Relaxed surfaces of LiYGe (F-43m)

Miller indices refer to the conventional cell with roughly a = 6.5 Å. A slab's termination, or an adsorbate's site, needn't be the most stable one. Unless it was free, the lattice is the bulk crystal's, which may come from another functional.

A (111) slab (4 Ge, 4 Li and 4 Y atoms), relaxed in r2SCAN+rVV10 with the first 6 atoms held:
12
Lattice="4.6516 0 0 -2.3258 4.0284 0 0 0 28.5931" pbc="T T F"
Y 2.326 1.343 11.448
Ge 0 0 12.398
Li 0 2.686 13.347
Y 0 0 15.246
Ge 0 2.686 16.196
Li 2.326 1.343 17.145
Y 0 2.686 7.719
Ge 2.326 1.343 8.542
Li 0 0 9.592
Y 0 2.686 19.072
Ge 2.326 1.343 20.027
Li 0 0 20.979

A (331) slab (10 Ge, 10 Li and 10 Y atoms), relaxed in r2SCAN+rVV10 with the first 12 atoms held:
30
Lattice="4.6516 0 0 2.3258 10.138 0 0 0 29.6373" pbc="T T F"
Y 4.652 4.269 12.178
Ge 2.326 2.668 12.555
Li 4.652 1.067 12.932
Y 2.326 8.004 13.687
Ge 4.652 6.403 14.064
Li 2.326 4.802 14.441
Y 2.326 1.601 15.196
Ge 0 0 15.573
Li 4.652 8.537 15.951
Y 4.652 5.336 16.705
Ge 2.326 3.735 17.082
Li 4.652 2.134 17.46
Y 4.652 3.206 7.723
Ge 2.326 1.684 8.027
Li 4.652 0.21 8.419
Y 2.326 6.868 9.246
Ge 4.652 5.352 9.525
Li 2.326 3.713 9.96
Y 2.326 0.563 10.65
Ge 2.326 9.042 10.964
Li 4.652 7.48 11.447
Y 2.326 9.081 18.262
Ge 4.652 7.45 18.62
Li 2.326 5.862 18.952
Y 2.326 2.673 19.723
Ge 4.652 1.045 20.117
Li 4.652 9.78 20.406
Y 4.652 6.207 21.174
Ge 2.326 4.775 21.597
Li 4.652 3.103 21.987

A (221) slab (10 Ge, 10 Li and 10 Y atoms), relaxed in r2SCAN+rVV10 with the first 10 atoms held:
30
Lattice="4.6516 0 0 0 13.9549 0 0 0 26.264" pbc="T T F"
Ge 0 13.18 11.487
Y 0 4.652 12.036
Li 2.326 11.629 12.036
Ge 2.326 3.101 12.584
Li 0 1.551 13.132
Y 2.326 8.528 13.132
Ge 0 6.977 13.68
Li 2.326 5.427 14.228
Y 0 12.404 14.228
Ge 2.326 10.854 14.777
Y 0 3.12 7.754
Ge 2.326 1.639 8.206
Li 0 0.226 8.781
Y 2.326 6.965 8.868
Ge 0 5.492 9.265
Li 2.326 3.877 9.906
Y 0 10.836 9.983
Ge 2.326 9.321 10.347
Y 2.326 0.815 10.946
Li 0 7.736 11.011
Li 0 9.283 15.3
Y 2.326 2.359 15.358
Ge 0 0.753 15.839
Li 2.326 13.35 16.262
Y 0 6.152 16.435
Ge 2.326 4.634 17.005
Li 0 3.09 17.517
Y 2.326 9.897 17.46
Ge 0 8.509 18.005
Li 2.326 6.893 18.593

A (110) slab (7 Ge, 7 Li and 7 Y atoms), relaxed in r2SCAN+rVV10:
21
Lattice="4.6516 0 0 0 6.5784 0 0 0 29.2549" pbc="T T F"
Ge 2.326 1.655 7.688
Y 0 3.207 7.718
Li 0 0.161 7.753
Ge 0 4.915 9.939
Y 2.326 0.012 9.984
Li 2.326 3.288 9.988
Ge 2.326 1.636 12.322
Y 0 3.272 12.287
Li 0 6.565 12.316
Li 2.326 3.265 14.627
Ge 0 4.905 14.627
Y 2.326 6.55 14.627
Ge 2.326 1.636 16.933
Li 0 6.565 16.939
Y 0 3.272 16.968
Y 2.326 0.012 19.271
Li 2.326 3.288 19.267
Ge 0 4.915 19.315
Li 0 0.161 21.502
Y 0 3.207 21.537
Ge 2.326 1.655 21.567

A (211) slab (10 Ge, 10 Li and 10 Y atoms), relaxed in r2SCAN+rVV10 with the first 12 atoms held:
30
Lattice="4.6516 0 0 0 11.3941 0 0 0 27.3853" pbc="T T F"
Li 2.326 0 11.678
Y 2.326 5.697 11.678
Ge 2.326 8.546 11.678
Y 0 1.899 13.021
Ge 0 4.748 13.021
Li 0 7.596 13.021
Ge 2.326 0.95 14.364
Li 2.326 3.798 14.364
Y 2.326 9.495 14.364
Li 0 0 15.707
Y 0 5.697 15.707
Ge 0 8.546 15.707
Li 0 10.889 7.596
Y 0 5.685 7.722
Ge 0 8.38 7.709
Li 2.326 7.662 8.883
Ge 2.326 4.711 9.005
Y 2.326 1.943 9.051
Ge 0 0.95 10.255
Y 0 9.398 10.329
Li 0 3.801 10.36
Li 2.326 7.697 16.97
Y 2.326 1.975 17.058
Ge 2.326 4.993 17.366
Li 0 3.677 18.336
Y 0 9.794 18.339
Ge 0 1.151 18.406
Y 0 6.701 19.084
Ge 2.326 8.486 19.48
Li 2.326 0.174 19.763

A (221) slab (20 Ge, 20 Li and 20 Y atoms), relaxed in r2SCAN+rVV10 with the first 24 atoms held:
60
Lattice="9.3032 0 0 0 13.9549 0 0 0 25.7158" pbc="T T F"
Y 0 4.652 10.939
Y 4.652 4.652 10.939
Li 2.326 11.629 10.939
Li 6.977 11.629 10.939
Ge 2.326 3.101 11.487
Ge 6.977 3.101 11.487
Li 0 1.551 12.036
Li 4.652 1.551 12.036
Y 2.326 8.528 12.036
Y 6.977 8.528 12.036
Ge 0 6.977 12.584
Ge 4.652 6.977 12.584
Li 2.326 5.427 13.132
Li 6.977 5.427 13.132
Y 0 12.404 13.132
Y 4.652 12.404 13.132
Ge 2.326 10.854 13.68
Ge 6.977 10.854 13.68
Y 2.326 2.326 14.228
Y 6.977 2.326 14.228
Li 0 9.303 14.228
Li 4.652 9.303 14.228
Ge 0 0.775 14.777
Ge 4.652 0.775 14.777
Li 4.737 0.337 7.619
Li 9.194 0.375 7.587
Y 2.328 6.993 7.78
Y 6.985 6.985 7.814
Ge 0.01 5.508 8.231
Ge 4.649 5.519 8.23
Li 6.975 3.932 8.63
Li 2.336 3.972 8.646
Y 0.01 10.902 8.747
Y 4.659 10.865 8.779
Ge 2.32 9.375 9.284
Ge 7.004 9.38 9.302
Li 0.006 7.808 9.878
Li 4.654 7.792 9.888
Y 2.325 0.724 10.003
Y 6.965 0.717 10.048
Ge 4.64 13.158 10.355
Ge 9.3 13.17 10.372
Li 2.516 13.193 15.148
Li 7.036 13.315 15.05
Y 4.43 6.012 15.321
Y 0.131 6.075 15.326
Y 6.889 8.225 15.425
Ge 6.947 4.762 15.827
Ge 2.264 4.467 16.077
Li 9.248 3.129 16.421
Y 2.09 10.11 16.429
Ge 8.288 10.772 16.372
Li 4.619 2.983 16.519
Y 5.318 11.313 16.72
Ge 4.502 8.5 16.841
Ge 9.161 8.436 17.026
Y 0.29 13.224 17.198
Li 2.346 7 17.589
Ge 2.916 12.561 17.637
Li 6.868 6.617 17.86

A (210) slab (20 Ge, 20 Li and 20 Y atoms), relaxed in r2SCAN+rVV10 with the first 24 atoms held:
60
Lattice="6.5784 0 0 0 14.7097 0 0 0 29.2742" pbc="T T F"
Li 0 5.884 12.063
Y 3.289 5.884 12.063
Y 0 13.239 12.063
Li 3.289 13.239 12.063
Ge 4.934 3.677 12.798
Ge 1.645 11.032 12.798
Li 0 1.471 13.534
Y 3.289 1.471 13.534
Y 0 8.826 13.534
Li 3.289 8.826 13.534
Ge 1.645 6.619 14.269
Ge 4.934 13.974 14.269
Y 0 4.413 15.005
Li 3.289 4.413 15.005
Li 0 11.768 15.005
Y 3.289 11.768 15.005
Ge 1.645 2.206 15.74
Ge 4.934 9.561 15.74
Y 0 0 16.476
Li 3.289 0 16.476
Li 0 7.355 16.476
Y 3.289 7.355 16.476
Ge 4.934 5.148 17.211
Ge 1.645 12.503 17.211
Li 3.709 11.297 7.73
Li 0.906 3.276 7.759
Y 0.551 12.027 7.91
Ge 1.794 9.661 8.425
Ge 5.105 2.099 8.5
Y 4.438 4.762 8.711
Li 3.388 7.654 9.018
Y 3.343 14.613 9.028
Y 0.207 7.471 9.108
Li 0.019 0.108 9.235
Ge 1.741 5.101 9.689
Ge 5.079 12.478 9.759
Li 3.361 2.739 10.634
Li 0.08 10.309 10.6
Y 0.126 2.911 10.738
Y 3.354 10.343 10.682
Ge 1.747 0.654 11.29
Ge 5.008 8.042 11.257
Li 6.56 2.992 17.941
Y 6.532 10.224 17.929
Li 3.301 10.281 17.89
Y 3.232 3.011 17.976
Ge 5.039 0.882 18.675
Ge 1.817 8.272 19.089
Y 3.567 13.293 19.223
Y 6.536 5.961 19.347
Li 0.192 13.25 19.334
Ge 4.404 8.284 19.351
Li 3.149 5.913 19.783
Ge 1.555 3.738 20.142
Ge 4.859 10.807 20.222
Li 3.213 1.412 20.747
Y 0.201 1.379 20.804
Y 1.999 10.966 20.848
Li 6.084 8.719 21.108
Ge 1.767 13.798 21.292

A (531) slab (20 Ge, 20 Li and 20 Y atoms), relaxed in r2SCAN+rVV10 with the first 22 atoms held:
60
Lattice="8.0568 0 0 2.6856 15.8883 0 0 0 26.4195" pbc="T T F"
Ge 1.343 3.859 11.264
Ge 2.686 11.803 11.264
Y 4.028 4.766 11.542
Y 5.371 12.711 11.542
Li 1.343 6.582 12.098
Li 2.686 14.526 12.098
Ge 4.028 7.49 12.376
Ge 5.371 15.434 12.376
Y 5.371 0.454 12.654
Y 6.714 8.398 12.654
Li 2.686 2.27 13.21
Li 4.028 10.214 13.21
Ge 5.371 3.178 13.488
Ge 6.714 11.122 13.488
Y 8.057 4.086 13.766
Y 9.4 12.03 13.766
Li 5.371 5.901 14.322
Li 6.714 13.846 14.322
Ge 8.057 6.809 14.6
Ge 9.4 14.753 14.6
Y 2.686 7.717 14.878
Y 4.028 15.661 14.878
Li 3.341 15.663 7.83
Ge 2.813 1.109 8.051
Y 7.773 9.748 8.142
Y 5.437 1.885 8.261
Li 4.014 11.692 8.665
Li 2.933 3.557 8.868
Ge 6.647 12.184 9.025
Ge 5.443 4.569 9.098
Y 8.072 5.33 9.33
Y 9.172 13.235 9.515
Li 6.576 15.215 9.681
Li 5.586 7.234 9.782
Ge 5.593 10.024 9.874
Ge 6.719 0.109 10.076
Ge 8.312 7.986 10.198
Y 1.351 1.172 10.433
Y 2.87 9.136 10.392
Li 6.721 2.962 11.028
Li 8.042 10.756 11.087
Li 8.011 9.493 15.231
Li 6.602 1.552 15.327
Y 3.68 3.386 15.829
Y 5.036 11.287 15.802
Ge 0.973 2.519 15.92
Ge 2.342 10.433 15.905
Li 1.475 5.382 16.628
Li 2.806 13.309 16.616
Ge 4.161 6.075 16.748
Ge 5.459 13.992 16.781
Y 6.562 7.459 16.986
Y 8.099 11.799 17.078
Y 7.969 15.255 17.068
Y 6.683 3.916 17.177
Li 2.446 0.95 17.752
Ge 4.977 1.946 17.836
Li 3.744 8.881 17.784
Ge 6.257 9.986 17.999
Li 5.351 12.332 18.809

A (211) slab (20 Ge, 20 Li and 20 Y atoms), relaxed in r2SCAN+rVV10 with the first 18 atoms held:
60
Lattice="9.3032 0 0 4.6516 11.3941 0 0 0 28.7281" pbc="T T F"
Li 4.652 3.798 13.021
Li 9.303 3.798 13.021
Ge 4.652 6.647 13.021
Ge 9.303 6.647 13.021
Y 4.652 9.495 13.021
Y 9.303 9.495 13.021
Y 2.326 1.899 14.364
Y 6.977 1.899 14.364
Li 6.977 7.596 14.364
Li 11.629 7.596 14.364
Ge 6.977 10.445 14.364
Ge 11.629 10.445 14.364
Li 0 0 15.707
Li 4.652 0 15.707
Ge 4.652 2.849 15.707
Ge 9.303 2.849 15.707
Y 4.652 5.697 15.707
Y 9.303 5.697 15.707
Li 9.303 0.561 7.716
Y 9.303 5.828 7.678
Ge 9.303 3.068 7.796
Li 2.133 3.982 9.003
Li 7.17 3.982 9.003
Ge 7.027 6.685 9.023
Ge 11.579 6.685 9.023
Y 7.028 9.397 9.129
Y 11.579 9.397 9.129
Li 4.652 7.385 10.066
Ge 4.652 10.453 10.237
Y 4.652 1.878 10.376
Y 9.303 1.98 10.365
Li 9.303 7.546 10.406
Ge 9.303 10.476 10.371
Li 2.324 0.026 11.686
Li 6.979 0.026 11.686
Ge 2.395 2.851 11.674
Ge 6.908 2.851 11.674
Y 6.978 5.733 11.671
Y 11.628 5.733 11.671
Li 2.332 3.759 17.007
Li 6.971 3.759 17.007
Ge 6.986 6.673 17.06
Ge 11.621 6.673 17.06
Y 6.97 9.55 17.095
Y 11.636 9.55 17.095
Li 9.303 7.779 18.159
Li 4.652 7.551 18.32
Y 4.652 1.933 18.354
Y 9.303 2.07 18.529
Ge 9.303 10.415 18.451
Ge 4.652 10.49 18.542
Li 2.436 0.155 19.649
Li 6.867 0.155 19.649
Ge 2.389 2.837 19.741
Ge 6.914 2.837 19.741
Y 2.44 5.565 19.653
Y 6.863 5.565 19.653
Y 4.652 9.186 20.938
Ge 4.652 6.54 21.006
Li 4.652 3.664 21.065

A (531) slab (10 Ge, 10 Li and 10 Y atoms), relaxed in r2SCAN+rVV10 with the first 12 atoms held:
30
Lattice="8.0568 0 0 -1.3428 7.9442 0 0 0 26.1415" pbc="T T F"
Ge 6.714 6.582 10.986
Y 6.714 1.135 11.264
Li 4.028 6.128 11.82
Ge 4.028 0.681 12.098
Y 2.686 3.178 12.376
Li 1.343 0.227 12.932
Ge 0 2.724 13.21
Y 6.714 5.22 13.488
Li 5.371 2.27 14.044
Ge 4.028 4.766 14.322
Y 2.686 7.263 14.6
Li 1.343 4.313 15.156
Ge 2.359 0.806 7.878
Y 1.232 3.315 7.942
Li 7.994 0.316 8.476
Ge 6.749 2.611 8.866
Y 5.396 4.979 9.116
Li 4.07 2.065 9.438
Ge 2.753 4.59 9.937
Y 1.356 7.058 10.06
Li 0.011 4.133 10.778
Y 0.074 1.062 15.527
Ge 0.022 6.501 15.643
Li 5.161 6.458 16.372
Ge 5.396 1.024 16.527
Y 3.667 3.227 16.77
Y 7.057 3.996 16.823
Li 2.639 0.2 17.501
Ge 1.164 2.533 17.694
Li 7.088 1.205 18.539

A (210) slab (20 Ge, 20 Li and 20 Y atoms), relaxed in r2SCAN+rVV10 with the first 26 atoms held:
60
Lattice="8.0568 0 0 -2.6856 12.0104 0 0 0 30.0097" pbc="T T F"
Ge 0 1.802 12.063
Ge 2.686 7.807 12.063
Li 5.371 1.201 12.798
Y 6.714 4.204 12.798
Li 0 7.206 12.798
Y 1.343 10.209 12.798
Ge 4.028 3.603 13.534
Ge -1.343 9.608 13.534
Y 0 0 14.269
Li 1.343 3.003 14.269
Y 2.686 6.005 14.269
Li 4.028 9.008 14.269
Ge 0 5.405 15.005
Ge 2.686 11.41 15.005
Y 4.028 1.802 15.74
Li 5.371 4.804 15.74
Y -1.343 7.807 15.74
Li 0 10.809 15.74
Ge 1.343 1.201 16.476
Ge 4.028 7.206 16.476
Li 6.714 0.601 17.211
Y 0 3.603 17.211
Li 1.343 6.606 17.211
Y 2.686 9.608 17.211
Ge 5.371 3.003 17.947
Ge 0 9.008 17.947
Ge 6.765 2.442 7.961
Li 4.228 1.868 8.42
Y 1.133 1.037 8.536
Y 5.353 4.731 8.497
Ge 2.663 3.958 9.073
Ge 5.294 10.462 9.276
Li -0.311 9.925 9.359
Li -0.037 3.577 9.932
Li 2.795 9.708 9.88
Y 1.43 6.3 9.985
Y 6.397 0.631 10.058
Ge 0.982 11.886 10.408
Ge -1.282 6.008 10.597
Y 5.393 8.437 11.247
Y 2.715 2.378 11.405
Li 4.106 5.362 11.404
Li -1.459 11.445 11.418
Li 2.709 2.37 18.625
Y 4.083 5.405 18.649
Li 5.369 8.417 18.628
Y -1.382 11.407 18.645
Ge 4.001 10.807 19.429
Ge 1.359 4.865 19.489
Li 1.295 10.363 20.045
Y 5.348 1.245 20.236
Y -0.027 7.272 20.164
Li 6.745 4.27 20.395
Ge 2.698 0.51 20.793
Ge 5.364 6.718 20.836
Li 2.874 6.117 21.363
Li 0.19 0.086 21.513
Y 4.054 9.009 21.474
Y 1.667 2.945 21.604
Ge 7.111 2.299 22.107
